Relaxed point defects in Li8Ge2TeSe7 (P21/m)

Each is one defect in a periodic cell, named by the atoms that it adds and removes. Nearby atoms may have rearranged, and its site needn't be the most stable one. Unless it was free, the lattice is the bulk crystal's, which may come from another functional.

Ge in place of one Te atom (Ge9Li32Se28Te3, charge -1, atomic moments summing to 0.5 μB), loosely relaxed in r2SCAN+rVV10:
72
Lattice="0.0425 8.2019 -6.5984 0.0425 -8.2019 -6.5984 -14.7092 0 0.0455" pbc="T T T"
Li -2.501 0.043 -12.015
Se -12.367 -0.12 -11.708
Se -8.197 -1.968 -11.38
Se -4.926 -0.024 -11.354
Se -1.154 2.05 -11.286
Li -10.01 -0.034 -10.978
Ge -13.392 -2.053 -10.835
Li -13.299 2.05 -10.659
Li -7.275 0.162 -9.962
Li -7.273 3.925 -9.976
Li -7.31 -4.103 -9.811
Li -1.264 -2.05 -9.108
Ge -1.193 2.05 -8.926
Li -4.615 0.176 -8.8
Li -4.616 3.925 -8.797
Li -4.642 -4.328 -8.718
Se -13.419 -2.063 -8.461
Se -9.618 -4.173 -8.444
Se -9.628 0.062 -8.44
Se -9.63 4.034 -8.447
Se -6.352 2.049 -8.299
Se -13.652 -6.152 -8.074
Te -5.916 -2.044 -8.097
Se -13.656 2.05 -8.069
Te -5.922 6.143 -8.098
Se -2.217 -4.217 -8.047
Se -2.225 0.12 -8.042
Se -2.225 3.98 -8.042
Li -12.054 -0.044 -7.764
Li -12.054 4.144 -7.763
Li -12.006 -4.067 -7.746
Ge -8.656 2.05 -7.612
Ge -8.685 -6.156 -7.39
Li -8.645 -2.081 -7.345
Li -8.65 6.177 -7.348
Li -14.641 -4.063 -6.605
Li -14.661 -0.023 -6.572
Li -14.663 4.12 -6.569
Li -6.112 -6.147 -5.875
Li -5.996 2.051 -5.746
Ge -5.97 -2.08 -5.548
Ge -5.973 6.182 -5.548
Li -2.541 -4.143 -5.416
Li -2.568 0.031 -5.396
Li -2.571 4.07 -5.396
Se -12.409 -3.982 -5.11
Se -0.98 -2.048 -5.086
Se -12.402 -0.119 -5.122
Te -8.726 2.053 -5.065
Se -12.402 4.22 -5.121
Se -0.983 6.148 -5.087
Ge -8.699 -6.155 -5.018
Se -4.963 -4.073 -4.754
Se -8.235 -2.131 -4.78
Se -4.985 -0.102 -4.701
Se -1.213 2.051 -4.691
Se -4.987 4.204 -4.7
Li -10.046 -4.062 -4.389
Li -9.999 -0.212 -4.377
Li -10.001 4.315 -4.37
Ge -13.433 -2.049 -4.236
Li -13.355 2.05 -4.06
Li -7.352 0.001 -3.214
Li -1.305 -2.052 -2.509
Ge -1.232 2.05 -2.325
Li -4.686 0.223 -2.119
Se -13.46 -2.038 -1.864
Se -9.661 0.068 -1.853
Se -6.427 2.049 -1.844
Se -2.26 0.116 -1.449
Li -12.046 -0.036 -1.146
Li -14.684 -0.039 -0.006

Ge in place of one Li atom (Ge9Li31Se28Te4, charge +3), loosely relaxed in r2SCAN+rVV10:
72
Lattice="0.0425 8.2019 -6.5984 0.0425 -8.2019 -6.5984 -14.7092 0 0.0455" pbc="T T T"
Li -2.567 0.072 -12.025
Se -12.311 -0.115 -11.818
Se -8.195 -2.014 -11.328
Se -4.93 -0.046 -11.282
Se -1.136 2.083 -11.305
Li -9.934 -0.16 -10.999
Ge -13.418 -1.96 -10.938
Li -13.289 1.999 -10.752
Li -7.269 0.007 -9.857
Li -7.264 -4.023 -9.792
Li -1.22 -2.05 -9.158
Ge -1.255 2.157 -8.97
Li -4.623 -4.273 -8.742
Li -4.532 0.231 -8.742
Li -4.633 3.99 -8.725
Se -13.349 -2.135 -8.618
Se -9.621 -4.111 -8.406
Se -9.693 0.014 -8.447
Se -6.586 2.153 -8.41
Se -9.961 4.054 -8.398
Se -13.623 -6.2 -8.134
Se -2.183 -4.218 -8.128
Te -5.847 -1.989 -8.058
Se -13.473 2.083 -8.13
Te -6.022 6.159 -8.063
Se -2.023 0.164 -8.04
Se -2.207 4.015 -7.971
Li -12.024 -4.143 -7.832
Li -12.01 -0.217 -7.68
Ge -12.223 4.082 -7.694
Ge -8.643 -6.111 -7.604
Ge -8.774 1.953 -7.54
Li -8.568 -2.032 -7.282
Li -8.691 6.271 -7.253
Li -14.664 -4.156 -6.637
Li 0.003 -8.037 -6.502
Li -0.013 0.065 -6.295
Li -0.219 3.916 -6.257
Li -5.933 -6.148 -5.853
Li -6.08 2.082 -5.82
Li -2.56 -4.154 -5.543
Ge -5.899 -2.018 -5.516
Ge -5.974 6.175 -5.522
Li -2.634 0.051 -5.408
Se -12.349 4.179 -5.257
Se -12.368 -4.096 -5.204
Li -2.67 4.046 -5.215
Se -0.969 6.163 -5.151
Te -8.67 -6.143 -5.051
Se -0.947 -2.093 -5.072
Se -12.362 -0.224 -5.102
Te -8.824 2.052 -5.035
Se -4.886 -4.014 -4.707
Se -8.173 -2.063 -4.707
Se -4.994 -0.003 -4.686
Se -1.184 2.014 -4.734
Se -5.059 4.161 -4.696
Li -9.971 -3.868 -4.554
Ge -13.397 -2.191 -4.383
Li -9.962 -0.248 -4.352
Li -9.924 4.352 -4.336
Li -13.341 1.902 -4.057
Li -7.161 -4.194 -3.578
Li -7.316 0.013 -3.219
Li -1.457 -2.076 -2.554
Ge -1.212 2.033 -2.356
Li -4.66 0.159 -2.119
Se -13.369 -2.178 -1.887
Se -9.694 0.116 -1.832
Se -6.439 2.074 -1.796
Se -2.208 0.111 -1.451
Li -12.066 -0.017 -1.193

Ge in place of one Li atom (Ge9Li31Se28Te4, charge +1), loosely relaxed in r2SCAN+rVV10:
72
Lattice="0.0425 8.2019 -6.5984 0.0425 -8.2019 -6.5984 -14.7092 0 0.0455" pbc="T T T"
Li -2.467 0.009 -11.983
Se -12.315 -0.115 -11.752
Se -4.908 -0.065 -11.333
Se -1.182 2.048 -11.279
Se -8.143 -2.05 -11.04
Ge -13.341 -2.049 -10.862
Li -10.021 -0.189 -10.833
Li -13.338 2.035 -10.656
Li -7.247 -4.165 -9.797
Li -7.247 0.062 -9.796
Li -1.201 -2.049 -9.098
Ge -1.226 2.06 -8.92
Li -4.559 -4.254 -8.786
Li -4.56 0.151 -8.785
Se -9.711 3.928 -8.653
Li -4.661 4.028 -8.694
Se -13.345 -2.05 -8.501
Se -6.358 2.076 -8.378
Se -9.642 -4.178 -8.332
Se -9.642 0.078 -8.331
Se -13.694 -6.158 -8.061
Te -5.918 -2.052 -8.069
Se -13.693 2.059 -8.061
Se -2.211 -4.21 -8.027
Se -2.211 0.111 -8.027
Se -2.241 4.005 -8.026
Te -6.369 6.151 -7.987
Li -12.109 -4.107 -7.756
Li -12.109 0.007 -7.756
Li -12.116 4.092 -7.805
Ge -8.616 -6.171 -7.617
Ge -8.617 2.07 -7.62
Li -8.58 -2.05 -7.311
Ge -9.031 6.149 -7.223
Li 0.035 -4.108 -6.587
Li 0.035 0.009 -6.586
Li -14.664 4.115 -6.566
Li -5.928 -6.141 -5.828
Li -5.93 2.037 -5.827
Ge -5.895 -2.051 -5.52
Li -2.531 -4.128 -5.387
Li -2.531 0.03 -5.386
Li -2.508 4.093 -5.384
Ge -5.997 6.148 -5.402
Se -12.357 4.219 -5.155
Te -8.689 -6.256 -5.083
Se -12.412 -3.993 -5.124
Se -0.952 -2.049 -5.091
Se -12.412 -0.106 -5.124
Te -8.69 2.153 -5.082
Se -0.924 6.152 -5.094
Se -4.947 -4.034 -4.665
Li -9.966 -3.913 -4.714
Se -8.169 -2.051 -4.728
Li -9.967 -0.189 -4.712
Se -4.947 -0.069 -4.665
Se -1.223 2.054 -4.68
Se -4.949 4.163 -4.736
Ge -13.417 -2.049 -4.245
Li -10.062 4.291 -4.235
Li -13.379 2.068 -4.058
Li -7.309 -4.253 -3.466
Li -7.31 0.148 -3.464
Li -1.267 -2.049 -2.503
Ge -1.269 2.044 -2.323
Li -4.704 0.071 -2.097
Se -9.753 0.173 -2.055
Se -13.417 -2.049 -1.88
Se -6.401 2.023 -1.78
Se -2.283 0.098 -1.427
Li -12.158 0.011 -1.204
Li -14.707 -0.011 0.034

One interstitial Li atom (Ge16Li65Se56Te8, charge +1), relaxed in r2SCAN+rVV10:
145
Lattice="0.085 8.2019 -13.1969 -0.085 8.2019 13.1969 14.7092 8.2019 -0.0455" pbc="T T T"
Li 7.43 12.297 -9.906
Li 13.418 14.353 -9.198
Li 2.549 8.397 -8.969
Li 10.115 12.131 -8.8
Se 1.332 6.152 -8.548
Se 5.033 8.171 -8.456
Se 5.05 12.188 -8.489
Se 8.291 10.227 -8.445
Se 1.064 10.266 -8.172
Se 12.526 12.188 -8.106
Te 8.771 14.352 -8.137
Se 12.527 16.521 -8.11
Li 2.648 12.341 -7.802
Ge 6.025 10.205 -7.654
Li 6.056 14.352 -7.369
Li 3.372 6.16 -6.82
Li 0.181 8.152 -6.724
Li 0.06 12.311 -6.595
Li 8.745 10.252 -5.888
Ge 8.778 14.353 -5.595
Li 12.221 12.276 -5.466
Li 12.222 16.435 -5.471
Se 2.385 8.02 -5.209
Se 2.337 12.423 -5.17
Se 13.808 14.356 -5.187
Te 6.036 10.245 -5.112
Se 9.778 12.366 -4.794
Se 6.511 14.353 -4.81
Se 9.778 16.341 -4.796
Se 13.558 18.454 -4.76
Li 4.722 12.481 -4.436
Li 4.723 16.227 -4.436
Li 4.725 8.063 -4.342
Ge 1.314 14.352 -4.28
Ge 1.302 6.153 -4.242
Li 1.401 10.232 -4.138
Li 7.404 8.186 -3.318
Li 7.415 12.308 -3.336
Li 7.415 16.399 -3.338
Li 13.413 14.356 -2.599
Ge 13.509 10.254 -2.403
Ge 13.508 18.458 -2.403
Li 10.081 8.374 -2.207
Li 10.093 12.121 -2.245
Li 10.093 16.585 -2.247
Li 10.082 20.33 -2.209
Se 1.256 6.152 -1.891
Se 8.296 10.255 -1.852
Se 5.047 12.241 -1.875
Se 1.299 14.352 -1.909
Se 5.048 16.465 -1.874
Se 8.296 18.452 -1.853
Se 5.056 4.041 -1.84
Se 5.057 8.261 -1.838
Te 8.788 14.354 -1.553
Se 1.042 2.059 -1.529
Te 8.761 6.148 -1.523
Se 12.48 8.322 -1.516
Se 1.041 10.245 -1.528
Se 12.478 12.185 -1.526
Se 12.476 16.528 -1.525
Se 12.48 20.389 -1.513
Li 2.624 4.137 -1.224
Li 2.624 8.166 -1.223
Li 2.626 12.298 -1.234
Li 2.626 16.406 -1.238
Ge 6.042 10.261 -1.05
Ge 6.042 18.445 -1.049
Li 6.083 14.352 -0.79
Li 6.054 6.151 -0.731
Li 0.022 4.14 -0.062
Li 0.021 8.167 -0.061
Li 0.006 0.038 -0.043
Li 0.006 12.264 -0.041
Li 8.729 10.253 0.702
Li 8.731 18.455 0.7
Ge 8.715 6.151 1.023
Ge 8.771 14.353 0.988
Li 12.1 8.25 1.099
Li 12.136 12.299 1.1
Li 12.135 16.412 1.101
Li 12.101 20.459 1.101
Se 2.298 4.238 1.396
Se 2.297 8.066 1.396
Se 13.728 14.355 1.438
Se 13.736 22.557 1.411
Te 6.018 10.253 1.494
Se 2.311 12.388 1.512
Se 2.313 16.317 1.51
Te 6.022 18.453 1.495
Se 6.452 6.151 1.816
Se 9.707 8.138 1.838
Se 13.424 10.263 1.829
Se 9.736 12.363 1.819
Se 6.507 14.352 1.773
Se 9.734 16.344 1.818
Se 13.422 18.446 1.834
Se 9.709 20.569 1.839
Li 4.767 12.52 2.11
Li 4.769 16.186 2.107
Li 4.675 4.264 2.15
Li 4.675 8.038 2.152
Ge 1.26 6.152 2.3
Ge 1.239 14.353 2.267
Li 1.198 2.196 2.397
Li 1.197 10.108 2.402
Li 7.345 8.207 3.291
Li 7.389 12.32 3.264
Li 7.389 16.386 3.264
Li 13.387 14.355 4.025
Ge 13.43 10.265 4.193
Li 2.462 12.106 4.243
Ge 13.428 18.443 4.199
Li 10.03 8.372 4.396
Li 10.056 12.097 4.371
Li 10.055 16.612 4.369
Se 1.233 6.151 4.662
Se 4.966 8.315 4.709
Se 4.948 12.332 4.741
Se 8.207 10.278 4.753
Se 0.976 10.235 5.03
Se 12.431 12.19 5.105
Te 8.819 14.355 5.062
Se 12.427 16.518 5.108
Li 2.564 8.161 5.398
Ge 5.941 10.3 5.544
Li 6.204 14.352 5.747
Li 0.09 12.347 6.485
Li -0.026 8.193 6.603
Li 8.66 10.254 7.31
Ge 8.693 14.354 7.611
Li 12.099 12.269 7.762
Li 12.098 16.441 7.765
Se 2.253 8.08 8.028
Se 2.301 12.489 7.985
Te 5.95 10.262 8.087
Se 13.697 14.355 8.052
Se 6.387 14.354 8.326
Se 9.667 12.367 8.435
Se 9.665 16.342 8.436
Se 13.475 18.458 8.437
Li 4.64 12.445 8.853
Li 1.318 10.275 9.058
Li 7.319 12.319 9.877
Li 13.367 14.354 10.632

One Li vacancy (Ge16Li63Se56Te8, charge -1), relaxed in r2SCAN+rVV10:
143
Lattice="0.085 8.2019 -13.1969 -0.085 8.2019 13.1969 14.7092 8.2019 -0.0455" pbc="T T T"
Li 1.304 10.205 -10.753
Li 7.424 12.304 -9.929
Li 13.452 14.343 -9.125
Li 10.105 12.138 -8.814
Se 1.292 6.14 -8.496
Se 5.068 12.237 -8.477
Se 5.072 8.269 -8.447
Se 8.324 10.253 -8.436
Se 1.018 10.258 -8.114
Se 12.478 12.163 -8.064
Te 8.769 14.359 -8.125
Se 12.478 16.536 -8.045
Li 2.615 8.177 -7.841
Li 2.626 12.307 -7.832
Ge 6.059 10.257 -7.65
Li 6.054 14.354 -7.357
Li 0.041 8.199 -6.613
Li 0.043 12.301 -6.599
Li 8.738 10.262 -5.883
Ge 8.739 14.364 -5.578
Li 12.168 12.264 -5.419
Li 12.159 16.435 -5.425
Se 2.303 8.104 -5.171
Se 2.323 12.395 -5.21
Te 6.032 10.261 -5.108
Se 13.749 14.356 -5.13
Se 9.729 12.38 -4.764
Se 6.469 14.363 -4.8
Se 9.727 16.344 -4.753
Se 13.485 18.457 -4.709
Li 4.687 8.04 -4.439
Li 4.681 12.475 -4.426
Li 4.664 16.245 -4.395
Ge 1.289 6.165 -4.286
Ge 1.319 14.327 -4.291
Li 1.33 10.265 -4.09
Li 7.372 8.202 -3.331
Li 7.369 12.309 -3.317
Li 7.336 16.402 -3.292
Li 13.415 14.339 -2.54
Ge 13.49 10.223 -2.367
Ge 13.458 18.46 -2.351
Li 10.044 8.38 -2.252
Li 10.064 12.136 -2.208
Li 10.042 16.571 -2.198
Li 10.057 20.328 -2.208
Se 5.017 4.047 -1.873
Se 1.264 6.178 -1.925
Se 5.019 8.274 -1.878
Se 5.01 12.236 -1.871
Se 1.31 14.316 -1.949
Se 8.277 10.255 -1.844
Se 4.902 16.491 -1.843
Se 8.243 18.442 -1.836
Se 1.023 2.116 -1.583
Se 12.395 8.318 -1.577
Te 8.728 6.148 -1.539
Se 0.993 10.251 -1.491
Se 12.441 12.175 -1.499
Te 8.695 14.353 -1.526
Se 12.433 16.517 -1.477
Se 12.444 20.398 -1.47
Li 2.583 4.142 -1.233
Li 2.591 8.189 -1.208
Li 2.592 12.318 -1.166
Ge 6.015 10.256 -1.061
Ge 5.966 18.443 -1.053
Li 2.32 16.413 -1.024
Li 6.026 6.155 -0.761
Li 5.964 14.388 -0.757
Li 0.006 4.075 -0.055
Li 0 8.199 -0.001
Li 14.703 20.524 0.009
Li 8.746 10.216 0.711
Li 8.683 18.448 0.715
Ge 8.743 6.16 1.007
Li 12.389 8.186 0.978
Ge 8.694 14.347 1.015
Li 12.117 12.282 1.12
Li 12.119 16.41 1.162
Li 12.126 20.457 1.187
Se 2.266 4.201 1.424
Se 2.277 8.082 1.43
Se 13.717 14.349 1.445
Te 6.014 10.25 1.481
Se 2.268 12.424 1.453
Se 2.314 16.281 1.53
Te 5.981 18.454 1.492
Se 13.685 22.484 1.537
Se 6.466 6.161 1.791
Se 9.807 8.112 1.796
Se 9.7 12.368 1.825
Se 6.433 14.348 1.798
Se 9.691 16.329 1.833
Se 9.693 20.556 1.828
Se 13.399 10.284 1.903
Se 13.446 18.422 1.878
Li 4.653 4.275 2.161
Li 4.668 8.032 2.152
Li 4.645 12.467 2.162
Li 4.665 16.223 2.206
Ge 1.251 6.14 2.305
Ge 1.219 14.376 2.321
Li 1.295 10.26 2.494
Li 7.373 8.201 3.246
Li 7.34 12.294 3.271
Li 7.338 16.401 3.285
Li 13.38 14.336 4.044
Ge 13.39 10.274 4.245
Ge 13.421 18.437 4.24
Li 10.046 8.358 4.349
Li 10.028 12.128 4.379
Li 10.022 16.563 4.393
Se 1.225 6.144 4.663
Se 4.982 8.26 4.708
Se 4.981 12.224 4.718
Se 8.241 10.24 4.754
Se 0.961 10.244 5.084
Te 8.677 14.341 5.062
Se 12.407 16.497 5.124
Se 12.387 12.207 5.164
Li 2.55 8.166 5.379
Li 2.542 12.337 5.373
Ge 5.971 10.239 5.533
Li 5.971 14.342 5.837
Li -0.041 8.2 6.612
Li -0.042 12.301 6.598
Li 8.656 10.249 7.312
Ge 8.651 14.347 7.604
Li 12.084 12.294 7.786
Li 12.095 16.424 7.795
Se 2.232 8.065 7.999
Se 2.231 12.437 8.018
Te 5.942 10.243 8.08
Se 13.691 14.342 8.068
Se 9.642 12.367 8.431
Se 6.385 14.35 8.39
Se 9.637 16.335 8.402
Se 13.417 18.461 8.45
Li 4.605 12.464 8.769
Li 1.258 10.258 9.079
Li 7.285 12.299 9.883
Li 13.405 14.394 10.706
